Relaxed crystal structures

LiPt2Se3 (P-3m1), relaxed in vdW-DF-cx:
{"group": "P-3m1", "cell": {"a": 7.442, "c": 5.05}, "sites": [["Li", "2d", "1/3", "2/3", 0.3309], ["Pt", "1a", 0, 0, 0], ["Pt", "3e", 0.5, 0, 0], ["Se", "6i", 0.1717, 0.8283, 0.7535]]}

K2PtSe2 (Immm), relaxed in vdW-DF-cx:
{"group": "Immm", "cell": {"a": 9.664, "b": 7.285, "c": 3.771}, "sites": [["Pt", "2a", 0, 0, 0], ["Se", "4h", 0, 0.2238, 0.5], ["K", "4f", 0.299, 0, 0.5]]}

Rb2PtSe2 (Immm), relaxed in vdW-DF-cx:
{"group": "Immm", "cell": {"a": 10.073, "b": 7.474, "c": 3.803}, "sites": [["Pt", "2a", 0, 0, 0], ["Se", "4h", 0, 0.2165, 0.5], ["Rb", "4f", 0.3015, 0, 0.5]]}

Na2PtSe2 (Cmc21), relaxed in vdW-DF-cx:
{"group": "Cmc2_1", "cell": {"a": 3.717, "b": 10.765, "c": 11.289}, "sites": [["Pt", "4a", 0, 0.1382, 0], ["Se", "4a", 0, 0.7213, 0.1227], ["Se", "4a", 0, 0.5545, 0.8776], ["Na", "4a", 0, 0.4375, 0.1162], ["Na", "4a", 0, 0.1715, 0.3467]]}

CsLiPtSe3 (P63/mmc), relaxed in vdW-DF-cx:
{"group": "P6_3/mmc", "cell": {"a": 7.484, "c": 6.713}, "sites": [["Pt", "2a", 0, 0, 0], ["Se", "6h", 0.1451, 0.2902, 0.25], ["Li", "2c", "1/3", "2/3", 0.25], ["Cs", "2d", "1/3", "2/3", 0.75]]}

Rb2Li2PtSe3 (Immm), relaxed in vdW-DF-cx:
{"group": "Immm", "cell": {"a": 7.631, "b": 14.364, "c": 3.832}, "sites": [["Pt", "2a", 0, 0, 0], ["Se", "4h", 0, 0.113, 0.5], ["Se", "2b", 0.5, 0, 0], ["Li", "4f", 0.2775, 0, 0.5], ["Rb", "4g", 0, 0.3054, 0]]}

Cs3LiPt2Se4 (Immm), relaxed in vdW-DF-cx:
{"group": "Immm", "cell": {"a": 19.418, "b": 7.548, "c": 3.819}, "sites": [["Pt", "4e", 0.1134, 0, 0], ["Se", "8n", 0.613, 0.713, 0], ["Li", "2c", 0.5, 0.5, 0], ["Cs", "2d", 0.5, 0, 0.5], ["Cs", "4f", 0.7791, 0.5, 0]]}

CsLiPtSe3 (C2/m), relaxed in vdW-DF-cx:
{"group": "C2/m", "cell": {"a": 18.742, "b": 3.922, "c": 10.203, "beta": 121.69}, "sites": [["Pt", "4i", 0.2347, 0, 0.8342], ["Se", "4i", 0.3252, 0, 0.7134], ["Se", "4i", 0.8223, 0, -0.0065], ["Se", "4i", 0.6374, 0, 0.6791], ["Li", "4i", 0.7379, 0, 0.5828], ["Cs", "4i", 0.9686, 0, 0.6881]]}

CsLiPtSe3 (C2/m), relaxed in PBE:
{"group": "C2/m", "cell": {"a": 18.938, "b": 3.976, "c": 10.416, "beta": 120.6}, "sites": [["Pt", "4i", 0.2362, 0, 0.8367], ["Se", "4i", 0.3217, 0, 0.707], ["Se", "4i", 0.8206, 0, 0.9922], ["Se", "4i", 0.6424, 0, 0.685], ["Li", "4i", 0.7395, 0, 0.5824], ["Cs", "4i", 0.9688, 0, 0.6918]]}

KLiPtSe3 (C2/m), relaxed in PBE:
{"group": "C2/m", "cell": {"a": 16.139, "b": 3.961, "c": 10.689, "beta": 106.66}, "sites": [["Pt", "4i", 0.2385, 0, 0.8462], ["Se", "4i", 0.3228, 0, 0.6749], ["Se", "4i", 0.8265, 0, 0.9656], ["Se", "4i", 0.6438, 0, 0.7348], ["Li", "4i", 0.7356, 0, 0.5808], ["K", "4i", 0.9847, 0, 0.7728]]}

KLiPtSe3 (C2/m), relaxed in vdW-DF-cx:
{"group": "C2/m", "cell": {"a": 15.971, "b": 3.912, "c": 10.576, "beta": 107.28}, "sites": [["Pt", "4i", 0.2374, 0, 0.8462], ["Se", "4i", 0.3231, 0, 0.6772], ["Se", "4i", 0.8277, 0, 0.9656], ["Se", "4i", 0.6404, 0, 0.7344], ["Li", "4i", 0.7319, 0, 0.5793], ["K", "4i", 0.9849, 0, 0.777]]}

CsLiPtSe3 (P21/m), relaxed in vdW-DF-cx:
{"group": "P2_1/m", "cell": {"a": 8.309, "b": 3.959, "c": 10.132, "beta": 113.86}, "sites": [["Pt", "2e", 0.0226, 0.25, 0.855], ["Se", "2e", 0.8316, 0.25, 0.5814], ["Se", "2e", 0.1549, 0.25, 0.1224], ["Se", "2e", 0.7739, 0.25, 0.1334], ["Li", "2e", 0.9825, 0.25, 0.3981], ["Cs", "2e", 0.4592, 0.25, 0.7022]]}
